Relaxed structures: I4/mcm Hf2Si(101) on F-43m AlSb(110)

4 cells of Hf2Si(101) on 4 of AlSb(110), with [11-1] along [1-1-1]; the film is strained by +3.4% and −4.5% in the plane and +0.2% along its normal. The learned potential PET-MAD placed the film on the substrate, for up to three pairs of terminations. DFT then relaxed up to 6 Å on each side of the interface, with the rest of the substrate held and the rest of the film rigid, and the same atoms of each slab alone.

The interface (44 Al, 48 Hf, 44 Sb and 24 Si atoms), relaxed in r2SCAN+rVV10:
160
Lattice="8.7189 6.1652 0 -8.7189 6.1652 0 0 0 48" pbc="T T F"
Sb -2.184 1.735 6.9
Sb 2.175 1.735 6.9
Sb -2.184 7.9 6.9
Sb 2.175 7.9 6.9
Al -0.007 0.486 7.71
Al -4.366 6.652 7.71
Al -0.007 6.652 7.71
Al 4.353 6.652 7.71
Al -2.177 3.056 9.227
Al 2.182 3.056 9.227
Al -2.177 9.221 9.227
Al 2.182 9.221 9.227
Sb -4.357 4.606 9.366
Sb 0.002 4.606 9.366
Sb 4.361 4.606 9.366
Sb 0.002 10.772 9.366
Al -0.001 0.021 11.526
Sb -2.178 1.57 11.48
Sb 2.181 1.571 11.48
Al -4.36 6.186 11.526
Al -0.001 6.186 11.526
Al 4.359 6.186 11.526
Sb -2.178 7.736 11.48
Sb 2.181 7.736 11.48
Al -2.18 3.083 13.683
Al 2.18 3.083 13.683
Sb -4.359 4.624 13.683
Sb 0 4.624 13.683
Sb 4.359 4.624 13.683
Al -2.18 9.248 13.683
Al 2.18 9.248 13.683
Sb 0 10.789 13.683
Al 0 0 15.862
Sb -2.18 1.541 15.862
Sb 2.18 1.541 15.862
Al -4.359 6.165 15.862
Al 0 6.165 15.862
Al 4.359 6.165 15.862
Sb -2.18 7.706 15.862
Sb 2.18 7.707 15.862
Al -2.18 3.083 18.042
Al 2.18 3.083 18.042
Sb -4.359 4.624 18.042
Sb 0 4.624 18.042
Sb 4.359 4.624 18.042
Al -2.18 9.248 18.042
Al 2.18 9.248 18.042
Sb 0 10.789 18.042
Al 0 0 20.222
Sb -2.18 1.541 20.222
Sb 2.18 1.541 20.222
Al -4.359 6.165 20.222
Al 0 6.165 20.222
Al 4.359 6.165 20.222
Sb -2.18 7.706 20.222
Sb 2.18 7.707 20.222
Al -2.18 3.083 22.402
Al 2.18 3.083 22.402
Sb -4.359 4.624 22.402
Sb 0 4.624 22.402
Sb 4.359 4.624 22.402
Al -2.18 9.248 22.402
Al 2.18 9.248 22.402
Sb 0 10.789 22.402
Sb -2.202 7.405 24.233
Al -0.055 0.096 24.52
Sb -2.234 1.615 24.639
Al 0.109 6.131 24.599
Al 4.326 6.226 24.586
Sb -6.504 7.689 24.568
Al -4.424 5.999 24.745
Sb 2.171 7.826 24.681
Al -2.125 9.46 25.832
Al 2.315 3.157 26.67
Sb -0.076 10.915 26.679
Sb -0.002 4.501 26.783
Sb 4.521 4.712 26.811
Al -2.229 2.998 26.956
Al 2.097 9.336 27.011
Sb -4.377 4.636 27.206
Sb -2.202 7.661 27.813
Sb 2.609 7.025 28.434
Al -1.996 10.364 28.6
Al 0.015 6.36 28.711
Sb -6.33 7.6 28.695
Sb -1.514 1.618 29.289
Al 0.946 9.256 29.607
Al -3.38 6.172 29.662
Hf 0.697 3.591 30.277
Hf -5.878 5.145 30.272
Hf 4.818 6.548 30.254
Hf -1.496 8.242 30.494
Si 5.343 4.02 30.833
Si -1.175 5.491 30.805
Si 3.178 8.685 30.781
Si 1.005 0.89 30.861
Hf -3.026 3.504 31.02
Hf -0.781 11.206 31.045
Hf 1.381 6.603 31.168
Hf -5.069 8.138 31.226
Hf -1.224 1.589 32.393
Hf 3.117 4.657 32.407
Hf -3.381 6.158 32.454
Hf 0.968 9.259 32.471
Si 1.433 2.501 32.731
Si -5.115 4.034 32.74
Si 5.798 5.588 32.714
Si -0.745 7.102 32.828
Hf 3.973 7.561 33.131
Hf -0.364 4.461 33.157
Hf -6.866 6.033 33.189
Hf -2.544 9.125 33.215
Hf -2.865 3.537 34.372
Hf 1.495 6.631 34.412
Hf -5.034 8.172 34.403
Hf -0.674 11.264 34.389
Si 1.848 3.995 34.8
Si -4.68 5.53 34.828
Si 6.212 7.076 34.783
Si -0.331 8.617 34.831
Hf 0.116 1.877 35.135
Hf 4.484 4.969 35.152
Hf -2.053 6.489 35.189
Hf 2.302 9.585 35.17
Hf -0.367 4.561 36.448
Hf -6.907 6.102 36.448
Hf 3.992 7.643 36.448
Hf -2.547 9.185 36.448
Si -2.09 2.436 36.827
Si 2.269 5.519 36.827
Si -4.27 7.06 36.827
Si 0.089 10.143 36.827
Hf 2.616 2.875 37.226
Hf -3.923 4.416 37.226
Hf 6.975 5.957 37.226
Hf 0.436 7.499 37.226
Hf 0.138 1.947 38.468
Hf 4.498 5.029 38.468
Hf -2.041 6.57 38.468
Hf 2.318 9.653 38.468
Si -1.693 3.927 38.837
Si 2.667 7.01 38.837
Si -3.872 8.551 38.837
Si 0.487 11.633 38.837
Hf 0.952 4.873 39.26
Hf -5.587 6.415 39.26
Hf 5.311 7.956 39.26
Hf -1.228 9.497 39.26
Hf 2.649 2.864 40.441
Hf -3.89 4.405 40.441
Hf 7.008 5.946 40.441
Hf 0.469 7.488 40.441
Si 0.854 0.827 40.975
Si 5.214 3.91 40.975
Si -1.326 5.451 40.975
Si 3.034 8.534 40.975
Hf -0.934 2.793 41.139
Hf 3.425 5.875 41.139
Hf -3.114 7.417 41.139
Hf 1.246 10.499 41.139

The strained slab of I4/mcm Hf2Si(101) alone (48 Hf and 24 Si atoms), relaxed in r2SCAN+rVV10:
72
Lattice="8.7189 6.1652 0 -8.7189 6.1652 0 0 0 24" pbc="T T F"
Hf 0.761 3.651 6.678
Hf -5.778 5.192 6.678
Hf 5.12 6.734 6.678
Hf -1.419 8.275 6.678
Si 1.069 0.973 6.868
Si 5.428 4.056 6.868
Si -1.111 5.597 6.868
Si 3.248 8.68 6.868
Hf -2.899 3.543 7.376
Hf 1.46 6.626 7.376
Hf -5.079 8.167 7.376
Hf -0.72 11.25 7.376
Hf -1.207 1.534 8.556
Hf 3.152 4.617 8.556
Hf -3.387 6.158 8.556
Hf 0.972 9.241 8.556
Si 1.458 2.459 8.972
Si -5.081 4.001 8.972
Si 5.817 5.542 8.972
Si -0.722 7.083 8.972
Hf -0.367 4.443 9.333
Hf -6.906 5.984 9.333
Hf 3.993 7.526 9.333
Hf -2.547 9.067 9.333
Hf -2.853 3.534 10.594
Hf 1.507 6.616 10.594
Hf -5.033 8.158 10.594
Hf -0.673 11.24 10.594
Si 1.857 3.97 10.983
Si -4.682 5.511 10.983
Si 6.217 7.053 10.983
Si -0.322 8.594 10.983
Hf 0.127 1.858 11.351
Hf 4.487 4.941 11.351
Hf -2.052 6.482 11.351
Hf 2.307 9.565 11.351
Hf -0.367 4.538 12.632
Hf -6.906 6.079 12.632
Hf 3.993 7.621 12.632
Hf -2.546 9.162 12.632
Si -2.09 2.414 13.011
Si 2.27 5.496 13.011
Si -4.27 7.037 13.011
Si 0.09 10.12 13.011
Hf 2.617 2.852 13.411
Hf -3.922 4.393 13.411
Hf 6.976 5.935 13.411
Hf 0.437 7.476 13.411
Hf 0.139 1.924 14.652
Hf 4.499 5.006 14.652
Hf -2.041 6.548 14.652
Hf 2.319 9.63 14.652
Si -1.692 3.904 15.021
Si 2.667 6.987 15.021
Si -3.872 8.528 15.021
Si 0.488 11.611 15.021
Hf 0.953 4.851 15.444
Hf -5.587 6.392 15.444
Hf 5.312 7.933 15.444
Hf -1.227 9.475 15.444
Hf 2.649 2.841 16.625
Hf -3.89 4.382 16.625
Hf 7.009 5.924 16.625
Hf 0.47 7.465 16.625
Si 0.855 0.804 17.16
Si 5.214 3.887 17.16
Si -1.325 5.428 17.16
Si 3.034 8.511 17.16
Hf -0.933 2.77 17.324
Hf 3.426 5.853 17.324
Hf -3.113 7.394 17.324
Hf 1.246 10.477 17.324
